Relaxed structures from a DFT study of the Si vacancy at the threading edge (a-type) dislocation in SiC (P63mc)

They can include metastable forms and reference structures, such as a clean host or a free molecule. Learned potentials proposed many of the starting structures, and made any amorphous part.

The defect in the perfect supercell (C240Si239), relaxed in r2SCAN:
479
Lattice="15.3883 -15.992 0 15.3883 15.992 0 0 0 10.0766" pbc="T T T"
Si 13.863 -13.312 0.006
Si 16.921 -13.304 0.011
Si 18.468 -10.65 -0.001
Si 6.157 -5.333 -0.001
Si 4.621 -2.669 0
Si 7.696 -2.666 -0.001
Si 3.084 -0.014 0.014
Si 6.162 -0.003 0.001
Si 9.235 0 -0.001
Si 27.693 -0.019 0.006
Si 7.694 2.665 -0.001
Si 16.927 7.995 -0.001
Si 20.007 7.993 -0.001
Si 12.302 10.653 -0.001
Si 18.471 10.656 0.001
Si 13.827 13.32 0.011
Si 16.942 13.327 0.014
C 13.852 -13.322 1.887
C 16.93 -13.317 1.891
C 12.311 -10.658 1.886
C 15.389 -10.656 1.886
C 18.467 -10.656 1.888
C 7.695 -7.997 1.887
C 10.772 -7.995 1.887
C 13.849 -7.993 1.887
C 16.927 -7.992 1.887
C 20.005 -7.994 1.887
C 6.157 -5.333 1.888
C 9.234 -5.331 1.888
C 12.311 -5.329 1.887
C 15.388 -5.328 1.887
C 18.466 -5.329 1.887
C 21.543 -5.33 1.887
C 24.619 -5.333 1.887
C 4.62 -2.668 1.889
C 7.696 -2.666 1.888
C 10.773 -2.665 1.888
C 13.85 -2.664 1.887
C 16.927 -2.664 1.887
C 20.004 -2.665 1.887
C 23.08 -2.666 1.887
C 26.156 -2.669 1.886
C 3.087 -0.004 1.895
C 6.16 -0.001 1.889
C 9.235 0 1.888
C 12.311 0 1.888
C 15.388 0.001 1.887
C 18.466 0.001 1.887
C 21.543 0 1.887
C 24.619 -0.002 1.886
C 27.696 -0.005 1.887
C 4.616 2.665 1.888
C 7.694 2.665 1.888
C 10.772 2.665 1.888
C 13.85 2.665 1.887
C 16.927 2.666 1.887
C 20.005 2.665 1.887
C 23.084 2.665 1.886
C 26.163 2.664 1.884
C 6.155 5.331 1.888
C 9.232 5.33 1.888
C 12.31 5.33 1.888
C 15.388 5.33 1.888
C 18.466 5.33 1.887
C 21.545 5.33 1.887
C 24.623 5.33 1.886
C 7.693 7.995 1.887
C 10.77 7.993 1.887
C 13.849 7.995 1.888
C 16.927 7.995 1.888
C 20.006 7.994 1.888
C 12.307 10.656 1.888
C 15.388 10.66 1.888
C 18.469 10.657 1.889
C 13.843 13.318 1.891
C 16.934 13.32 1.895
C 0.01 -0.006 2.081
Si 15.393 -14.199 2.512
Si 13.85 -11.543 2.517
Si 16.929 -11.541 2.52
Si 9.234 -8.885 2.518
Si 12.311 -8.882 2.518
Si 15.389 -8.88 2.518
Si 18.466 -8.88 2.519
Si 21.543 -8.884 2.518
Si 7.696 -6.22 2.519
Si 10.772 -6.218 2.518
Si 13.85 -6.217 2.518
Si 16.927 -6.216 2.518
Si 20.004 -6.217 2.518
Si 23.08 -6.22 2.518
Si 6.159 -3.556 2.52
Si 9.235 -3.554 2.519
Si 12.311 -3.553 2.518
Si 15.388 -3.552 2.518
Si 18.465 -3.552 2.518
Si 21.542 -3.554 2.518
Si 24.617 -3.556 2.518
Si 1.56 -0.901 2.522
Si 4.625 -0.892 2.522
Si 7.697 -0.889 2.52
Si 10.773 -0.888 2.519
Si 13.85 -0.888 2.518
Si 16.927 -0.887 2.518
Si 20.004 -0.888 2.518
Si 23.08 -0.889 2.518
Si 26.155 -0.893 2.517
Si 29.226 -0.901 2.512
Si 3.079 1.777 2.519
Si 6.156 1.776 2.519
Si 9.233 1.777 2.519
Si 12.311 1.777 2.519
Si 15.388 1.777 2.518
Si 18.466 1.777 2.518
Si 21.544 1.777 2.518
Si 24.623 1.776 2.516
Si 27.702 1.775 2.514
Si 4.616 4.443 2.519
Si 7.693 4.442 2.519
Si 10.771 4.442 2.519
Si 13.849 4.442 2.519
Si 16.927 4.442 2.518
Si 20.006 4.442 2.518
Si 23.084 4.441 2.518
Si 26.162 4.442 2.516
Si 9.231 7.106 2.519
Si 12.31 7.107 2.519
Si 15.388 7.107 2.519
Si 18.467 7.107 2.519
Si 21.545 7.106 2.518
Si 10.768 9.769 2.519
Si 13.848 9.771 2.519
Si 16.928 9.771 2.519
Si 20.007 9.77 2.52
Si 12.304 12.431 2.52
Si 15.388 12.436 2.519
Si 18.473 12.432 2.522
C 15.39 -14.209 4.419
C 13.85 -11.544 4.409
C 16.928 -11.544 4.411
C 9.234 -8.885 4.412
C 12.311 -8.882 4.412
C 15.388 -8.881 4.412
C 18.466 -8.881 4.413
C 21.542 -8.885 4.413
C 7.696 -6.22 4.413
C 10.772 -6.218 4.413
C 13.85 -6.217 4.413
C 16.927 -6.217 4.413
C 20.004 -6.218 4.413
C 23.08 -6.22 4.413
C 6.158 -3.556 4.415
C 9.234 -3.554 4.414
C 12.311 -3.553 4.413
C 15.388 -3.552 4.413
C 18.465 -3.553 4.413
C 21.542 -3.554 4.412
C 24.618 -3.556 4.412
C 1.549 -0.895 4.426
C 4.622 -0.891 4.414
C 7.696 -0.889 4.414
C 10.773 -0.888 4.413
C 13.85 -0.888 4.413
C 16.927 -0.887 4.413
C 20.004 -0.888 4.412
C 23.081 -0.889 4.412
C 26.156 -0.892 4.409
C 29.233 -0.894 4.419
C 3.078 1.777 4.413
C 6.155 1.776 4.414
C 9.233 1.777 4.414
C 12.311 1.777 4.413
C 15.388 1.777 4.413
C 18.466 1.777 4.413
C 21.544 1.777 4.412
C 24.622 1.776 4.411
C 27.7 1.776 4.408
C 4.616 4.443 4.413
C 7.693 4.442 4.413
C 10.771 4.442 4.413
C 13.849 4.442 4.413
C 16.927 4.442 4.413
C 20.005 4.442 4.413
C 23.084 4.442 4.412
C 26.162 4.442 4.411
C 9.231 7.106 4.413
C 12.31 7.107 4.413
C 15.388 7.107 4.413
C 18.466 7.107 4.413
C 21.545 7.106 4.413
C 10.769 9.77 4.413
C 13.849 9.772 4.413
C 16.927 9.772 4.414
C 20.007 9.771 4.414
C 12.306 12.433 4.411
C 15.389 12.437 4.413
C 18.471 12.434 4.414
Si 13.849 -13.321 5.031
Si 16.929 -13.32 5.034
Si 12.311 -10.659 5.035
Si 15.389 -10.657 5.036
Si 18.467 -10.658 5.037
Si 7.695 -7.997 5.037
Si 10.772 -7.995 5.036
Si 13.849 -7.993 5.036
Si 16.927 -7.993 5.037
Si 20.005 -7.994 5.037
Si 6.157 -5.332 5.038
Si 9.234 -5.331 5.037
Si 12.311 -5.329 5.037
Si 15.388 -5.329 5.037
Si 18.465 -5.329 5.037
Si 21.542 -5.33 5.037
Si 24.619 -5.333 5.037
Si 4.619 -2.667 5.039
Si 7.696 -2.666 5.038
Si 10.773 -2.665 5.037
Si 13.85 -2.664 5.037
Si 16.927 -2.664 5.037
Si 20.004 -2.665 5.036
Si 23.08 -2.666 5.036
Si 26.157 -2.668 5.036
Si 0.002 -0.002 5.029
Si 3.084 -0.002 5.038
Si 6.158 -0.001 5.039
Si 9.234 0 5.038
Si 12.311 0.001 5.037
Si 15.388 0.001 5.037
Si 18.466 0.001 5.037
Si 21.543 0 5.036
Si 24.62 -0.001 5.035
Si 27.694 -0.003 5.03
Si 4.616 2.665 5.038
Si 7.694 2.665 5.037
Si 10.772 2.665 5.037
Si 13.85 2.666 5.037
Si 16.927 2.666 5.037
Si 20.005 2.665 5.036
Si 23.084 2.665 5.036
Si 26.162 2.664 5.035
Si 6.155 5.331 5.037
Si 9.232 5.33 5.037
Si 12.31 5.33 5.037
Si 15.388 5.33 5.037
Si 18.466 5.33 5.037
Si 21.545 5.33 5.037
Si 24.622 5.33 5.036
Si 7.693 7.995 5.037
Si 10.77 7.994 5.037
Si 13.849 7.995 5.037
Si 16.927 7.995 5.037
Si 20.006 7.994 5.037
Si 12.308 10.658 5.037
Si 15.388 10.66 5.038
Si 18.468 10.658 5.039
Si 13.845 13.321 5.034
Si 16.932 13.32 5.038
C 13.851 -13.32 6.912
C 16.926 -13.319 6.917
C 12.311 -10.659 6.924
C 15.388 -10.657 6.924
C 18.466 -10.659 6.925
C 7.695 -7.997 6.926
C 10.772 -7.995 6.925
C 13.849 -7.993 6.925
C 16.927 -7.993 6.925
C 20.005 -7.994 6.925
C 6.156 -5.332 6.926
C 9.233 -5.33 6.926
C 12.311 -5.329 6.925
C 15.388 -5.329 6.925
C 18.465 -5.329 6.925
C 21.542 -5.33 6.925
C 24.619 -5.332 6.925
C 4.617 -2.666 6.928
C 7.695 -2.666 6.927
C 10.772 -2.665 6.926
C 13.849 -2.664 6.926
C 16.927 -2.664 6.925
C 20.004 -2.665 6.925
C 23.08 -2.666 6.925
C 26.157 -2.668 6.924
C 0 0 6.938
C 3.08 -0.002 6.922
C 6.156 0 6.927
C 9.234 0 6.926
C 12.311 0 6.926
C 15.388 0.001 6.926
C 18.465 0.001 6.925
C 21.543 0 6.925
C 24.62 -0.001 6.924
C 27.694 -0.005 6.912
C 4.615 2.665 6.928
C 7.694 2.665 6.926
C 10.772 2.665 6.926
C 13.85 2.665 6.926
C 16.927 2.666 6.926
C 20.005 2.665 6.925
C 23.083 2.665 6.925
C 26.162 2.664 6.924
C 6.155 5.331 6.926
C 9.232 5.33 6.926
C 12.31 5.33 6.926
C 15.388 5.33 6.926
C 18.466 5.33 6.926
C 21.544 5.33 6.925
C 24.622 5.33 6.925
C 7.693 7.995 6.926
C 10.77 7.994 6.926
C 13.849 7.995 6.926
C 16.927 7.995 6.926
C 20.006 7.995 6.926
C 12.308 10.659 6.925
C 15.388 10.661 6.928
C 18.466 10.66 6.927
C 13.843 13.323 6.917
C 16.93 13.324 6.921
Si 1.539 0.894 7.549
Si 29.232 0.891 7.539
Si 15.383 14.212 7.549
Si 12.313 -12.438 7.554
Si 15.388 -12.436 7.551
Si 18.464 -12.436 7.557
Si 10.772 -9.772 7.555
Si 13.849 -9.77 7.555
Si 16.927 -9.77 7.556
Si 20.005 -9.771 7.556
Si 9.233 -7.107 7.556
Si 12.31 -7.106 7.556
Si 15.388 -7.105 7.556
Si 18.466 -7.106 7.556
Si 21.543 -7.107 7.556
Si 4.617 -4.444 7.558
Si 7.695 -4.442 7.557
Si 10.772 -4.441 7.557
Si 13.849 -4.441 7.556
Si 16.927 -4.441 7.556
Si 20.004 -4.441 7.556
Si 23.081 -4.443 7.556
Si 26.158 -4.445 7.556
Si 3.076 -1.777 7.556
Si 6.156 -1.777 7.558
Si 9.233 -1.777 7.557
Si 12.311 -1.776 7.557
Si 15.388 -1.776 7.557
Si 18.465 -1.776 7.556
Si 21.542 -1.777 7.556
Si 24.619 -1.778 7.555
Si 27.697 -1.779 7.551
Si 4.615 0.888 7.559
Si 7.695 0.888 7.557
Si 10.772 0.889 7.557
Si 13.85 0.889 7.557
Si 16.927 0.889 7.556
Si 20.004 0.889 7.556
Si 23.082 0.888 7.555
Si 26.161 0.886 7.554
Si 6.154 3.554 7.557
Si 9.232 3.553 7.557
Si 12.31 3.553 7.557
Si 15.388 3.554 7.557
Si 18.466 3.554 7.556
Si 21.545 3.553 7.556
Si 24.623 3.553 7.555
Si 7.693 6.218 7.557
Si 10.771 6.218 7.557
Si 13.849 6.218 7.557
Si 16.927 6.219 7.557
Si 20.006 6.218 7.557
Si 23.083 6.218 7.556
Si 9.232 8.883 7.556
Si 12.309 8.882 7.556
Si 15.388 8.884 7.557
Si 18.466 8.883 7.557
Si 21.544 8.883 7.557
Si 13.847 11.549 7.557
Si 16.927 11.55 7.559
C 12.309 -12.428 9.45
C 15.39 -12.426 9.448
C 10.771 -9.77 9.45
C 13.849 -9.767 9.45
C 24.616 -1.779 9.45
C 27.689 -1.785 9.448
C 23.079 0.888 9.45
C 26.151 0.885 9.449
C 1.699 0.99 9.395
C 29.077 0.982 9.379
C 24.623 3.553 9.45
C 15.38 14.024 9.395
C 18.471 -12.422 9.453
C 16.928 -9.766 9.45
C 20.008 -9.767 9.451
C 9.233 -7.107 9.451
C 12.31 -7.105 9.451
C 15.388 -7.104 9.451
C 18.466 -7.104 9.451
C 21.544 -7.106 9.451
C 4.619 -4.445 9.453
C 7.695 -4.443 9.452
C 10.772 -4.441 9.451
C 13.849 -4.44 9.451
C 16.927 -4.44 9.451
C 20.004 -4.441 9.451
C 23.08 -4.443 9.451
C 26.155 -4.447 9.45
C 3.082 -1.78 9.453
C 6.158 -1.779 9.453
C 9.234 -1.777 9.452
C 12.311 -1.776 9.451
C 15.388 -1.776 9.451
C 18.465 -1.776 9.451
C 21.542 -1.777 9.451
C 4.625 0.887 9.454
C 7.697 0.888 9.452
C 10.773 0.889 9.452
C 13.85 0.889 9.451
C 16.927 0.889 9.451
C 20.004 0.889 9.451
C 6.155 3.554 9.452
C 9.233 3.553 9.452
C 12.311 3.553 9.452
C 15.388 3.553 9.451
C 18.466 3.553 9.451
C 21.544 3.553 9.451
C 7.694 6.218 9.451
C 10.771 6.216 9.451
C 13.849 6.218 9.452
C 16.927 6.218 9.452
C 20.006 6.217 9.451
C 23.083 6.218 9.451
C 9.231 8.882 9.451
C 12.307 8.878 9.451
C 15.388 8.883 9.452
C 18.468 8.881 9.452
C 21.545 8.883 9.452
C 13.839 11.536 9.453
C 16.933 11.541 9.454
Si 12.311 -10.653 10.074
Si 15.389 -10.651 10.074
Si 7.695 -7.997 10.075
Si 10.772 -7.994 10.075
Si 13.849 -7.991 10.074
Si 16.927 -7.991 10.075
Si 20.006 -7.992 10.075
Si 9.234 -5.33 10.075
Si 12.311 -5.329 10.075
Si 15.388 -5.328 10.075
Si 18.466 -5.328 10.075
Si 21.542 -5.33 10.075
Si 24.618 -5.333 10.075
Si 10.773 -2.665 10.075
Si 13.849 -2.664 10.075
Si 16.927 -2.664 10.075
Si 20.003 -2.665 10.075
Si 23.079 -2.667 10.074
Si 26.152 -2.671 10.073
Si 12.311 0 10.075
Si 15.388 0.001 10.075
Si 18.465 0.001 10.075
Si 21.541 0 10.074
Si 24.615 -0.003 10.074
Si 4.615 2.666 10.075
Si 10.772 2.665 10.075
Si 13.85 2.665 10.075
Si 16.927 2.665 10.075
Si 20.005 2.665 10.075
Si 23.083 2.665 10.074
Si 26.163 2.664 10.072
Si 6.155 5.331 10.075
Si 9.232 5.329 10.075
Si 12.31 5.33 10.075
Si 15.388 5.33 10.075
Si 18.466 5.33 10.075
Si 21.545 5.329 10.075
Si 24.622 5.33 10.074
Si 7.693 7.995 10.075
Si 10.769 7.992 10.075
Si 13.849 7.994 10.075
Si 15.387 10.661 10.075

The defect in the perfect supercell (C240Si239), relaxed in r2SCAN:
479
Lattice="15.3883 -15.992 0 15.3883 15.992 0 0 0 10.0766" pbc="T T T"
Si 13.847 -13.325 0.004
Si 12.309 -10.659 0.001
Si 15.385 -10.654 -0.001
Si 18.469 -10.654 -0.001
Si 7.694 -7.997 -0.001
Si 10.771 -7.995 -0.001
Si 13.848 -7.993 0
Si 16.927 -7.993 -0.001
Si 20.007 -7.992 0
Si 12.31 -5.329 -0.001
Si 15.388 -5.329 -0.001
Si 18.466 -5.329 -0.001
Si 21.544 -5.329 -0.001
Si 24.621 -5.331 -0.001
Si 16.927 -2.665 -0.001
Si 20.005 -2.665 -0.001
Si 23.082 -2.665 0
Si 26.159 -2.666 -0.001
Si 15.388 0 -0.001
Si 18.466 0 -0.001
Si 21.542 0 0
Si 24.618 0 0
Si 27.692 -0.001 -0.001
Si 4.619 2.668 0
Si 16.927 2.665 -0.001
Si 20.005 2.665 -0.001
Si 23.082 2.665 0
Si 26.158 2.666 0.001
Si 6.157 5.333 0
Si 9.234 5.331 -0.001
Si 12.311 5.33 -0.001
Si 15.389 5.33 -0.001
Si 18.466 5.33 -0.001
Si 21.544 5.33 -0.001
Si 24.621 5.331 0
Si 7.695 7.997 -0.001
Si 10.772 7.995 -0.001
Si 13.849 7.994 -0.001
Si 16.927 7.994 -0.001
Si 12.309 10.658 0
Si 15.388 10.658 0
Si 16.926 13.323 0
C 13.848 -13.326 1.891
C 16.927 -13.317 1.89
C 12.311 -10.66 1.89
C 15.386 -10.657 1.888
C 18.468 -10.656 1.887
C 7.694 -7.997 1.888
C 10.772 -7.995 1.888
C 13.849 -7.994 1.889
C 16.927 -7.994 1.888
C 20.006 -7.993 1.888
C 6.156 -5.332 1.887
C 9.233 -5.331 1.887
C 12.31 -5.329 1.888
C 15.388 -5.329 1.888
C 18.466 -5.329 1.888
C 21.544 -5.329 1.888
C 24.621 -5.331 1.888
C 4.617 -2.669 1.882
C 7.694 -2.666 1.886
C 10.772 -2.665 1.887
C 13.849 -2.665 1.888
C 16.927 -2.665 1.888
C 20.005 -2.665 1.888
C 23.082 -2.665 1.888
C 26.159 -2.666 1.888
C 3.081 -0.002 1.884
C 6.159 0.001 1.882
C 9.234 0 1.886
C 12.311 0 1.887
C 15.389 0 1.888
C 18.466 0 1.888
C 21.543 0 1.888
C 24.619 0 1.889
C 27.694 0 1.888
C 30.768 -0.005 1.89
C 4.619 2.667 1.886
C 7.695 2.666 1.887
C 10.773 2.665 1.887
C 13.85 2.665 1.888
C 16.927 2.665 1.888
C 20.005 2.665 1.888
C 23.082 2.665 1.889
C 26.16 2.665 1.89
C 6.156 5.332 1.888
C 9.233 5.331 1.888
C 12.311 5.33 1.888
C 15.389 5.33 1.888
C 18.466 5.33 1.888
C 21.544 5.33 1.888
C 24.622 5.331 1.889
C 7.694 7.997 1.888
C 10.771 7.995 1.888
C 13.849 7.995 1.888
C 16.927 7.995 1.888
C 20.005 7.995 1.888
C 12.309 10.659 1.888
C 15.388 10.659 1.888
C 18.466 10.659 1.887
C 13.847 13.322 1.887
C 16.927 13.323 1.886
Si 15.389 -14.215 2.513
Si 13.85 -11.549 2.521
Si 16.928 -11.541 2.517
Si 9.233 -8.885 2.519
Si 12.311 -8.883 2.52
Si 15.388 -8.881 2.52
Si 18.467 -8.881 2.52
Si 21.544 -8.883 2.519
Si 7.695 -6.22 2.518
Si 10.772 -6.219 2.519
Si 13.849 -6.217 2.519
Si 16.927 -6.217 2.519
Si 20.005 -6.217 2.519
Si 23.082 -6.219 2.519
Si 6.156 -3.555 2.516
Si 9.233 -3.554 2.518
Si 12.31 -3.553 2.518
Si 15.388 -3.553 2.519
Si 18.466 -3.553 2.519
Si 21.543 -3.553 2.519
Si 24.62 -3.554 2.519
Si 1.537 -0.89 2.509
Si 4.623 -0.892 2.509
Si 7.696 -0.889 2.516
Si 10.773 -0.888 2.518
Si 13.85 -0.888 2.519
Si 16.927 -0.888 2.519
Si 20.004 -0.888 2.519
Si 23.081 -0.888 2.52
Si 26.158 -0.889 2.52
Si 29.23 -0.894 2.517
Si 3.078 1.779 2.509
Si 6.156 1.777 2.517
Si 9.234 1.777 2.518
Si 12.311 1.777 2.518
Si 15.389 1.777 2.519
Si 18.466 1.777 2.519
Si 21.543 1.777 2.519
Si 24.621 1.777 2.52
Si 27.698 1.776 2.521
Si 4.617 4.444 2.519
Si 7.695 4.443 2.519
Si 10.772 4.442 2.519
Si 13.85 4.442 2.519
Si 16.927 4.442 2.519
Si 20.005 4.442 2.519
Si 23.083 4.442 2.52
Si 26.16 4.442 2.52
Si 9.233 7.107 2.519
Si 12.31 7.107 2.519
Si 15.388 7.106 2.519
Si 18.466 7.107 2.519
Si 21.544 7.107 2.519
Si 10.771 9.771 2.519
Si 13.849 9.771 2.519
Si 16.927 9.771 2.519
Si 20.005 9.772 2.518
Si 12.308 12.435 2.52
Si 15.387 12.436 2.519
Si 18.466 12.437 2.517
C 15.39 -14.216 4.41
C 13.851 -11.55 4.416
C 16.928 -11.541 4.408
C 9.234 -8.885 4.414
C 12.311 -8.884 4.415
C 15.388 -8.882 4.415
C 18.467 -8.881 4.414
C 21.544 -8.883 4.414
C 7.695 -6.22 4.413
C 10.772 -6.219 4.413
C 13.849 -6.218 4.414
C 16.927 -6.217 4.414
C 20.005 -6.217 4.414
C 23.082 -6.219 4.414
C 6.156 -3.556 4.411
C 9.233 -3.554 4.412
C 12.311 -3.553 4.413
C 15.388 -3.553 4.413
C 18.466 -3.553 4.414
C 21.543 -3.553 4.414
C 24.62 -3.554 4.414
C 1.54 -0.892 4.403
C 4.625 -0.894 4.398
C 7.696 -0.888 4.411
C 10.773 -0.888 4.412
C 13.85 -0.888 4.413
C 16.927 -0.888 4.413
C 20.004 -0.888 4.414
C 23.081 -0.888 4.414
C 26.159 -0.889 4.415
C 29.231 -0.894 4.408
C 3.081 1.777 4.403
C 6.156 1.777 4.412
C 9.234 1.777 4.413
C 12.311 1.777 4.413
C 15.389 1.777 4.413
C 18.466 1.777 4.414
C 21.544 1.777 4.414
C 24.622 1.777 4.415
C 27.7 1.776 4.416
C 4.617 4.443 4.413
C 7.695 4.443 4.413
C 10.772 4.442 4.413
C 13.85 4.442 4.413
C 16.927 4.442 4.413
C 20.005 4.442 4.414
C 23.083 4.442 4.414
C 26.161 4.442 4.415
C 9.233 7.107 4.413
C 12.31 7.107 4.414
C 15.388 7.106 4.413
C 18.466 7.107 4.413
C 21.544 7.107 4.413
C 10.771 9.771 4.414
C 13.849 9.771 4.414
C 16.927 9.771 4.413
C 20.005 9.772 4.413
C 12.309 12.435 4.414
C 15.388 12.437 4.413
C 18.466 12.437 4.412
Si 13.852 -13.328 5.04
Si 16.931 -13.335 5.024
Si 12.311 -10.661 5.039
Si 15.389 -10.66 5.04
Si 18.468 -10.658 5.039
Si 7.695 -7.997 5.037
Si 10.772 -7.996 5.038
Si 13.849 -7.994 5.038
Si 16.927 -7.994 5.038
Si 20.006 -7.993 5.038
Si 6.156 -5.332 5.036
Si 9.233 -5.331 5.037
Si 12.31 -5.33 5.037
Si 15.388 -5.329 5.037
Si 18.466 -5.329 5.038
Si 21.544 -5.329 5.038
Si 24.621 -5.331 5.038
Si 4.617 -2.666 5.035
Si 7.694 -2.666 5.035
Si 10.772 -2.665 5.037
Si 13.85 -2.665 5.037
Si 16.927 -2.665 5.037
Si 20.005 -2.665 5.038
Si 23.082 -2.665 5.038
Si 26.159 -2.666 5.038
Si 0.01 0.001 5.024
Si 3.074 0.002 5.013
Si 6.156 0 5.035
Si 9.234 0 5.036
Si 12.311 0 5.037
Si 15.389 0 5.037
Si 18.466 0 5.037
Si 21.543 0 5.038
Si 24.62 0 5.038
Si 27.699 -0.001 5.04
Si 4.617 2.666 5.035
Si 7.695 2.666 5.036
Si 10.773 2.665 5.037
Si 13.85 2.665 5.037
Si 16.927 2.665 5.037
Si 20.005 2.665 5.038
Si 23.083 2.665 5.038
Si 26.161 2.665 5.039
Si 6.156 5.332 5.037
Si 9.233 5.331 5.037
Si 12.311 5.33 5.037
Si 15.389 5.33 5.037
Si 18.466 5.33 5.037
Si 21.544 5.33 5.038
Si 24.622 5.33 5.038
Si 7.694 7.997 5.038
Si 10.771 7.995 5.037
Si 13.849 7.995 5.037
Si 16.927 7.994 5.037
Si 20.005 7.995 5.037
Si 12.309 10.659 5.038
Si 15.388 10.659 5.037
Si 18.466 10.66 5.036
Si 13.848 13.323 5.039
Si 16.927 13.326 5.035
C 3.236 -0.092 6.848
C 13.847 -13.325 6.929
C 16.937 -13.139 6.867
C 12.309 -10.66 6.928
C 15.383 -10.651 6.928
C 18.476 -10.646 6.928
C 7.695 -7.997 6.926
C 10.771 -7.995 6.926
C 13.848 -7.992 6.926
C 16.927 -7.993 6.927
C 20.008 -7.989 6.926
C 6.157 -5.334 6.925
C 9.233 -5.331 6.925
C 12.31 -5.329 6.926
C 15.388 -5.329 6.926
C 18.466 -5.329 6.926
C 21.544 -5.328 6.926
C 24.621 -5.331 6.926
C 4.62 -2.676 6.923
C 7.694 -2.666 6.924
C 10.772 -2.665 6.925
C 13.85 -2.665 6.926
C 16.927 -2.665 6.926
C 20.005 -2.664 6.926
C 23.082 -2.665 6.926
C 26.159 -2.667 6.927
C 30.619 -0.102 6.866
C 6.166 0.001 6.923
C 9.237 0 6.924
C 12.312 0 6.925
C 15.389 0 6.926
C 18.466 0 6.926
C 21.542 0 6.926
C 24.617 0 6.927
C 27.688 -0.001 6.928
C 4.625 2.672 6.925
C 7.698 2.667 6.925
C 10.774 2.665 6.926
C 13.85 2.665 6.926
C 16.927 2.665 6.926
C 20.005 2.665 6.926
C 23.082 2.665 6.927
C 26.159 2.666 6.928
C 6.159 5.334 6.926
C 9.235 5.331 6.926
C 12.311 5.33 6.926
C 15.389 5.329 6.926
C 18.466 5.329 6.926
C 21.544 5.33 6.926
C 24.621 5.331 6.927
C 7.695 7.998 6.926
C 10.771 7.994 6.926
C 13.849 7.993 6.926
C 16.927 7.993 6.926
C 20.005 7.994 6.926
C 12.307 10.655 6.926
C 15.387 10.655 6.926
C 18.466 10.656 6.925
C 13.842 13.31 6.927
C 16.925 13.316 6.925
Si 12.308 -12.436 7.56
Si 15.376 -12.439 7.57
Si 18.487 -12.431 7.567
Si 10.771 -9.772 7.558
Si 13.845 -9.767 7.559
Si 16.929 -9.771 7.558
Si 20.012 -9.764 7.558
Si 9.233 -7.107 7.557
Si 12.309 -7.105 7.558
Si 15.388 -7.106 7.558
Si 18.467 -7.105 7.557
Si 21.546 -7.104 7.558
Si 4.618 -4.45 7.556
Si 7.694 -4.443 7.556
Si 10.771 -4.441 7.557
Si 13.849 -4.441 7.557
Si 16.927 -4.441 7.557
Si 20.005 -4.441 7.557
Si 23.083 -4.441 7.558
Si 26.159 -4.444 7.558
Si 3.065 -1.79 7.561
Si 6.154 -1.776 7.554
Si 9.233 -1.777 7.556
Si 12.311 -1.777 7.557
Si 15.388 -1.776 7.557
Si 18.466 -1.776 7.557
Si 21.543 -1.776 7.558
Si 24.62 -1.777 7.558
Si 27.699 -1.779 7.558
Si 4.621 0.905 7.561
Si 7.701 0.891 7.556
Si 10.774 0.889 7.556
Si 13.85 0.888 7.557
Si 16.927 0.888 7.557
Si 20.004 0.888 7.558
Si 23.08 0.889 7.558
Si 26.153 0.89 7.559
Si 29.232 0.9 7.569
Si 6.162 3.558 7.557
Si 9.236 3.555 7.557
Si 12.312 3.553 7.557
Si 15.389 3.553 7.557
Si 18.466 3.553 7.557
Si 21.543 3.553 7.558
Si 24.62 3.554 7.558
Si 7.697 6.221 7.557
Si 10.773 6.218 7.557
Si 13.85 6.217 7.557
Si 16.927 6.217 7.557
Si 20.005 6.218 7.557
Si 23.082 6.219 7.558
Si 9.234 8.885 7.557
Si 12.309 8.88 7.558
Si 15.388 8.88 7.557
Si 18.466 8.881 7.557
Si 21.544 8.882 7.557
Si 13.846 11.538 7.558
Si 16.927 11.542 7.557
Si 15.393 14.193 7.567
C 4.617 -4.446 9.45
C 3.076 -1.784 9.448
C 6.155 -1.777 9.449
C 4.621 0.893 9.448
C 7.697 0.89 9.45
C 12.309 -12.437 9.454
C 15.38 -12.43 9.455
C 18.473 -12.43 9.454
C 10.771 -9.772 9.453
C 13.846 -9.768 9.453
C 16.927 -9.77 9.453
C 20.009 -9.768 9.452
C 9.232 -7.107 9.452
C 12.309 -7.105 9.452
C 15.388 -7.106 9.452
C 18.467 -7.106 9.452
C 21.545 -7.105 9.452
C 7.694 -4.443 9.45
C 10.771 -4.441 9.451
C 13.849 -4.441 9.452
C 16.927 -4.441 9.452
C 20.005 -4.441 9.452
C 23.083 -4.441 9.452
C 26.16 -4.443 9.452
C 9.233 -1.776 9.45
C 12.31 -1.777 9.451
C 15.388 -1.777 9.452
C 18.466 -1.777 9.452
C 21.543 -1.777 9.452
C 24.62 -1.777 9.452
C 27.698 -1.778 9.453
C 10.773 0.889 9.451
C 13.85 0.888 9.451
C 16.927 0.888 9.452
C 20.004 0.889 9.452
C 23.081 0.889 9.453
C 26.155 0.889 9.453
C 29.227 0.891 9.455
C 6.158 3.556 9.452
C 9.235 3.554 9.451
C 12.311 3.553 9.452
C 15.389 3.553 9.452
C 18.466 3.553 9.452
C 21.543 3.554 9.452
C 24.62 3.554 9.453
C 7.696 6.22 9.452
C 10.773 6.218 9.452
C 13.85 6.218 9.452
C 16.927 6.217 9.452
C 20.005 6.218 9.452
C 23.082 6.219 9.452
C 9.234 8.885 9.452
C 12.31 8.882 9.452
C 15.388 8.882 9.452
C 18.466 8.882 9.451
C 21.544 8.883 9.451
C 13.848 11.544 9.452
C 16.927 11.546 9.452
C 15.385 14.205 9.454
C 1.528 0.895 9.636
Si 16.925 -13.303 10.065
Si 6.156 -5.333 10.075
Si 9.233 -5.33 10.075
Si 4.617 -2.669 10.07
Si 7.694 -2.665 10.073
Si 10.771 -2.665 10.075
Si 13.849 -2.665 10.075
Si 3.09 -0.007 10.058
Si 6.159 0.001 10.07
Si 9.235 0 10.074
Si 12.311 0 10.075
Si 30.756 -0.01 10.065
Si 7.696 2.666 10.075
Si 10.773 2.665 10.075
Si 13.85 2.665 10.075
Si 20.005 7.995 10.075
Si 18.466 10.659 10.075
Si 13.845 13.32 10.075
